Relaxed structures from a DFT study of O2 adsorbed on fluorinated monoclinic HfO2(001), with 7.6 bridging F per nm²

They can include metastable forms and reference structures, such as a clean host or a free molecule. Learned potentials proposed many of the starting structures, and made any amorphous part.

A slab (F16Hf32O58, net moment 2 μB), relaxed in r2SCAN+rVV10 with the first 28 atoms held:
106
Lattice="10.179 0 0 0 10.3684 0 0 0 27" pbc="T T F"
F 4.031 1.17 5
F 9.121 1.17 5
F 4.032 6.354 5
F 9.121 6.354 5
O 4.256 3.743 5.235
O 9.346 3.743 5.235
O 4.256 8.927 5.235
O 9.346 8.927 5.235
F 1.398 0.967 5.609
F 6.487 0.967 5.609
F 1.398 6.151 5.609
F 6.488 6.151 5.609
Hf 3.034 4.912 6.149
Hf 8.123 4.912 6.149
Hf 3.034 10.096 6.149
Hf 8.123 10.096 6.149
Hf 0.001 2.387 6.374
Hf 5.09 2.387 6.374
Hf 0.001 7.572 6.374
Hf 5.09 7.572 6.374
O 1.676 3.53 6.748
O 6.765 3.53 6.748
O 1.676 8.714 6.748
O 6.765 8.714 6.748
O 3.606 1.24 7.465
O 8.695 1.24 7.466
O 3.606 6.424 7.466
O 8.695 6.424 7.465
O 4.037 3.888 7.77
O 9.127 3.889 7.77
O 4.036 9.073 7.773
O 9.127 9.073 7.771
O 0.854 1.596 8.263
O 5.942 1.597 8.264
O 0.853 6.782 8.263
O 5.943 6.781 8.262
Hf 2.46 2.774 8.666
Hf 7.549 2.773 8.665
Hf 2.458 7.959 8.668
Hf 7.55 7.957 8.665
Hf 4.707 0.227 9.115
Hf 9.8 0.225 9.115
Hf 4.707 5.411 9.113
Hf 9.796 5.411 9.113
O 6.361 9.403 9.449
O 1.269 4.217 9.451
O 6.357 4.215 9.453
O 1.271 9.4 9.458
O 3.139 1.325 10.057
O 8.231 1.325 10.056
O 3.139 6.51 10.056
O 8.229 6.509 10.055
O 3.616 3.845 10.346
O 8.704 3.847 10.345
O 8.709 9.03 10.347
O 3.618 9.032 10.354
O 0.397 0.952 10.956
O 5.486 0.951 10.956
O 0.398 6.14 10.952
O 5.484 6.136 10.952
Hf 2.053 4.946 11.287
Hf 7.14 4.944 11.287
Hf 2.058 10.133 11.3
Hf 7.141 10.127 11.287
Hf 4.293 2.399 11.74
Hf 9.38 2.4 11.735
Hf 4.295 7.585 11.739
Hf 9.391 7.588 11.738
O 0.816 3.568 12.123
O 5.91 3.566 12.132
O 0.831 8.748 12.134
O 5.923 8.735 12.116
O 2.714 1.29 12.647
O 7.793 1.283 12.642
O 2.711 6.473 12.643
O 7.809 6.467 12.639
O 3.157 3.939 12.925
O 8.248 3.934 12.928
O 3.167 9.13 12.949
O 8.255 9.119 12.929
O 5.058 1.666 13.669
O 10.14 1.667 13.656
O 5.074 6.828 13.655
O 10.16 6.846 13.666
Hf 1.654 2.782 14.013
Hf 6.753 2.778 14.02
Hf 1.672 7.965 14.027
Hf 6.762 7.951 14.01
Hf 3.709 0.282 14.303
Hf 8.801 0.269 14.263
Hf 3.715 5.449 14.261
Hf 8.808 5.452 14.261
F 5.369 9.369 14.73
F 0.281 4.227 14.774
F 5.369 4.22 14.775
F 0.28 9.412 14.77
O 2.421 1.419 15.178
O 7.573 1.431 15.188
O 2.495 6.615 15.187
O 7.585 6.614 15.185
F 2.737 3.986 15.393
F 7.821 3.995 15.396
F 2.734 9.175 15.421
F 7.812 9.181 15.396
O 4.804 0.896 16.64
O 5.606 0.264 17.276

A slab (F16Hf32O58, net moment 2 μB), relaxed in r2SCAN+rVV10 with the first 28 atoms held:
106
Lattice="10.179 0 0 0 10.3684 0 0 0 27" pbc="T T F"
F 4.031 1.17 5
F 9.121 1.17 5
F 4.032 6.354 5
F 9.121 6.354 5
O 4.256 3.743 5.235
O 9.346 3.743 5.235
O 4.256 8.927 5.235
O 9.346 8.927 5.235
F 1.398 0.967 5.609
F 6.487 0.967 5.609
F 1.398 6.151 5.609
F 6.488 6.151 5.609
Hf 3.034 4.912 6.149
Hf 8.123 4.912 6.149
Hf 3.034 10.096 6.149
Hf 8.123 10.096 6.149
Hf 0.001 2.387 6.374
Hf 5.09 2.387 6.374
Hf 0.001 7.572 6.374
Hf 5.09 7.572 6.374
O 1.676 3.53 6.748
O 6.765 3.53 6.748
O 1.676 8.714 6.748
O 6.765 8.714 6.748
O 3.606 1.24 7.465
O 8.695 1.24 7.466
O 3.606 6.424 7.466
O 8.695 6.424 7.465
O 4.037 3.889 7.77
O 9.127 3.889 7.77
O 4.036 9.074 7.772
O 9.127 9.073 7.77
O 0.854 1.597 8.264
O 5.941 1.597 8.264
O 0.852 6.782 8.263
O 5.943 6.781 8.263
Hf 2.46 2.774 8.666
Hf 7.549 2.774 8.664
Hf 2.458 7.959 8.667
Hf 7.55 7.958 8.665
Hf 4.707 0.227 9.115
Hf 9.8 0.225 9.115
Hf 4.707 5.411 9.113
Hf 9.796 5.411 9.113
O 6.36 9.403 9.449
O 1.269 4.217 9.451
O 6.357 4.215 9.452
O 1.271 9.401 9.457
O 3.139 1.325 10.057
O 8.23 1.325 10.056
O 3.139 6.51 10.056
O 8.229 6.509 10.054
O 3.616 3.845 10.346
O 8.704 3.847 10.344
O 8.709 9.03 10.346
O 3.618 9.031 10.352
O 5.484 0.95 10.957
O 0.397 0.951 10.956
O 0.397 6.139 10.952
O 5.484 6.135 10.952
Hf 2.052 4.946 11.287
Hf 7.14 4.945 11.287
Hf 2.057 10.132 11.298
Hf 7.141 10.126 11.287
Hf 4.293 2.399 11.74
Hf 9.38 2.399 11.733
Hf 4.295 7.585 11.738
Hf 9.39 7.588 11.736
O 0.817 3.567 12.122
O 5.911 3.564 12.13
O 0.83 8.747 12.132
O 5.922 8.735 12.117
O 2.713 1.29 12.646
O 7.793 1.284 12.64
O 2.711 6.473 12.641
O 7.808 6.468 12.638
O 3.156 3.94 12.924
O 8.249 3.935 12.927
O 3.167 9.129 12.945
O 8.254 9.12 12.927
O 5.055 1.669 13.674
O 10.14 1.668 13.656
O 5.072 6.831 13.656
O 10.158 6.847 13.666
Hf 1.653 2.781 14.011
Hf 6.755 2.779 14.017
Hf 1.67 7.964 14.025
Hf 6.759 7.953 14.012
Hf 3.709 0.278 14.299
Hf 8.8 0.269 14.262
Hf 3.715 5.45 14.26
Hf 8.806 5.453 14.26
F 5.369 9.373 14.733
F 0.284 4.229 14.771
F 5.372 4.224 14.772
F 0.281 9.412 14.766
O 2.42 1.416 15.176
O 7.573 1.431 15.185
O 2.49 6.611 15.185
O 7.582 6.613 15.184
F 2.745 3.98 15.394
F 7.823 3.993 15.395
F 2.733 9.173 15.417
F 7.816 9.18 15.394
O 4.801 0.863 16.639
O 4.972 2.001 16.996

A slab (F16Hf32O58, net moment 2 μB), relaxed in r2SCAN+rVV10 with the first 28 atoms held:
106
Lattice="10.179 0 0 0 10.3684 0 0 0 27" pbc="T T F"
F 4.031 1.17 5
F 9.121 1.17 5
F 4.032 6.354 5
F 9.121 6.354 5
O 4.256 3.743 5.235
O 9.346 3.743 5.235
O 4.256 8.927 5.235
O 9.346 8.927 5.235
F 1.398 0.967 5.609
F 6.487 0.967 5.609
F 1.398 6.151 5.609
F 6.488 6.151 5.609
Hf 3.034 4.912 6.149
Hf 8.123 4.912 6.149
Hf 3.034 10.096 6.149
Hf 8.123 10.096 6.149
Hf 0.001 2.387 6.374
Hf 5.09 2.387 6.374
Hf 0.001 7.572 6.374
Hf 5.09 7.572 6.374
O 1.676 3.53 6.748
O 6.765 3.53 6.748
O 1.676 8.714 6.748
O 6.765 8.714 6.748
O 3.606 1.24 7.465
O 8.695 1.24 7.466
O 3.606 6.424 7.466
O 8.695 6.424 7.465
O 4.037 3.889 7.77
O 9.127 3.889 7.77
O 4.036 9.073 7.772
O 9.127 9.073 7.77
O 0.854 1.597 8.264
O 5.941 1.597 8.264
O 0.852 6.782 8.263
O 5.943 6.781 8.263
Hf 2.46 2.774 8.666
Hf 7.549 2.774 8.664
Hf 2.458 7.959 8.667
Hf 7.55 7.958 8.665
Hf 4.707 0.227 9.115
Hf 9.8 0.225 9.115
Hf 4.707 5.41 9.113
Hf 9.796 5.411 9.113
O 6.36 9.403 9.449
O 1.269 4.217 9.451
O 6.357 4.215 9.452
O 1.271 9.401 9.457
O 3.139 1.325 10.057
O 8.23 1.325 10.056
O 3.139 6.51 10.056
O 8.229 6.509 10.054
O 3.616 3.845 10.346
O 8.704 3.847 10.344
O 8.709 9.03 10.346
O 3.618 9.031 10.352
O 5.484 0.95 10.957
O 0.397 0.951 10.956
O 0.397 6.139 10.952
O 5.484 6.136 10.952
Hf 2.052 4.946 11.287
Hf 7.14 4.945 11.287
Hf 2.057 10.132 11.298
Hf 7.141 10.126 11.287
Hf 4.293 2.399 11.74
Hf 9.38 2.399 11.733
Hf 4.295 7.585 11.738
Hf 9.39 7.587 11.736
O 0.817 3.567 12.122
O 5.911 3.564 12.13
O 0.83 8.747 12.132
O 5.922 8.735 12.117
O 2.714 1.289 12.646
O 7.793 1.284 12.64
O 2.711 6.473 12.641
O 7.808 6.468 12.638
O 3.156 3.939 12.924
O 8.249 3.935 12.926
O 3.167 9.129 12.946
O 8.254 9.12 12.927
O 5.055 1.669 13.674
O 10.14 1.668 13.656
O 5.072 6.83 13.656
O 10.158 6.847 13.666
Hf 1.653 2.781 14.011
Hf 6.755 2.779 14.017
Hf 1.671 7.964 14.025
Hf 6.76 7.953 14.012
Hf 3.709 0.278 14.299
Hf 8.8 0.269 14.262
Hf 3.715 5.45 14.26
Hf 8.807 5.453 14.26
F 5.369 9.373 14.733
F 0.284 4.229 14.771
F 5.372 4.224 14.772
F 0.281 9.412 14.766
O 2.42 1.417 15.176
O 7.572 1.43 15.185
O 2.491 6.611 15.185
O 7.582 6.612 15.184
F 2.744 3.98 15.394
F 7.823 3.993 15.395
F 2.733 9.173 15.417
F 7.816 9.179 15.394
O 4.798 0.862 16.643
O 4.966 1.997 17.009

A slab (F16Hf32O58, net moment 2 μB), relaxed in r2SCAN+rVV10 with the first 28 atoms held:
106
Lattice="10.179 0 0 0 10.3684 0 0 0 27" pbc="T T F"
F 4.03 1.17 5
F 9.12 1.17 5
F 4.03 6.35 5
F 9.12 6.35 5
O 4.26 3.74 5.24
O 9.35 3.74 5.24
O 4.26 8.93 5.24
O 9.35 8.93 5.24
F 1.4 0.97 5.61
F 6.49 0.97 5.61
F 1.4 6.15 5.61
F 6.49 6.15 5.61
Hf 3.03 4.91 6.15
Hf 8.12 4.91 6.15
Hf 3.03 10.1 6.15
Hf 8.12 10.1 6.15
Hf 0 2.39 6.37
Hf 5.09 2.39 6.37
Hf 0 7.57 6.37
Hf 5.09 7.57 6.37
O 1.68 3.53 6.75
O 6.76 3.53 6.75
O 1.68 8.71 6.75
O 6.76 8.71 6.75
O 3.61 1.24 7.46
O 8.7 1.24 7.47
O 3.61 6.42 7.47
O 8.7 6.42 7.46
O 4.037 3.887 7.773
O 9.126 3.887 7.77
O 4.036 9.072 7.771
O 9.124 9.073 7.77
O 0.857 1.594 8.261
O 5.946 1.592 8.262
O 0.855 6.778 8.262
O 5.946 6.775 8.262
Hf 2.461 2.772 8.668
Hf 7.55 2.77 8.668
Hf 2.462 7.955 8.666
Hf 7.55 7.954 8.664
Hf 4.71 0.223 9.111
Hf 9.8 0.225 9.113
Hf 4.71 5.408 9.115
Hf 9.803 5.407 9.114
O 1.273 4.213 9.457
O 6.361 4.214 9.451
O 1.27 9.398 9.452
O 6.358 9.394 9.454
O 3.143 1.321 10.053
O 8.231 1.322 10.056
O 3.141 6.505 10.058
O 8.233 6.505 10.053
O 8.711 3.842 10.346
O 3.618 9.025 10.347
O 8.706 9.028 10.345
O 3.619 3.844 10.353
O 5.487 0.949 10.951
O 0.401 0.953 10.951
O 0.399 6.133 10.956
O 5.488 6.133 10.957
Hf 2.059 4.945 11.299
Hf 7.144 4.939 11.287
Hf 2.055 10.127 11.287
Hf 7.142 10.126 11.288
Hf 4.298 2.398 11.738
Hf 9.392 2.4 11.737
Hf 4.295 7.58 11.74
Hf 9.382 7.581 11.733
O 5.924 3.549 12.118
O 0.832 3.561 12.133
O 0.819 8.749 12.123
O 5.913 8.746 12.132
O 2.714 1.286 12.64
O 7.811 1.28 12.638
O 2.716 6.471 12.646
O 7.796 6.465 12.639
O 3.169 3.942 12.946
O 8.256 3.933 12.927
O 3.158 9.121 12.925
O 8.251 9.116 12.928
O 5.075 1.642 13.655
O 10.161 1.66 13.666
O 10.143 6.849 13.656
O 5.058 6.85 13.673
Hf 1.673 2.778 14.025
Hf 6.763 2.766 14.012
Hf 1.657 7.963 14.011
Hf 6.757 7.961 14.018
Hf 3.718 0.263 14.259
Hf 8.81 0.266 14.261
Hf 3.712 5.46 14.301
Hf 8.803 5.45 14.261
F 5.37 4.182 14.734
F 0.284 4.226 14.766
F 0.286 9.41 14.773
F 5.375 9.405 14.773
O 2.495 1.424 15.184
O 7.585 1.425 15.184
O 2.425 6.599 15.177
O 7.575 6.611 15.185
F 2.735 3.986 15.418
F 7.818 3.992 15.393
F 2.747 9.162 15.394
F 7.826 9.174 15.396
O 4.805 6.04 16.645
O 4.973 7.181 16.99
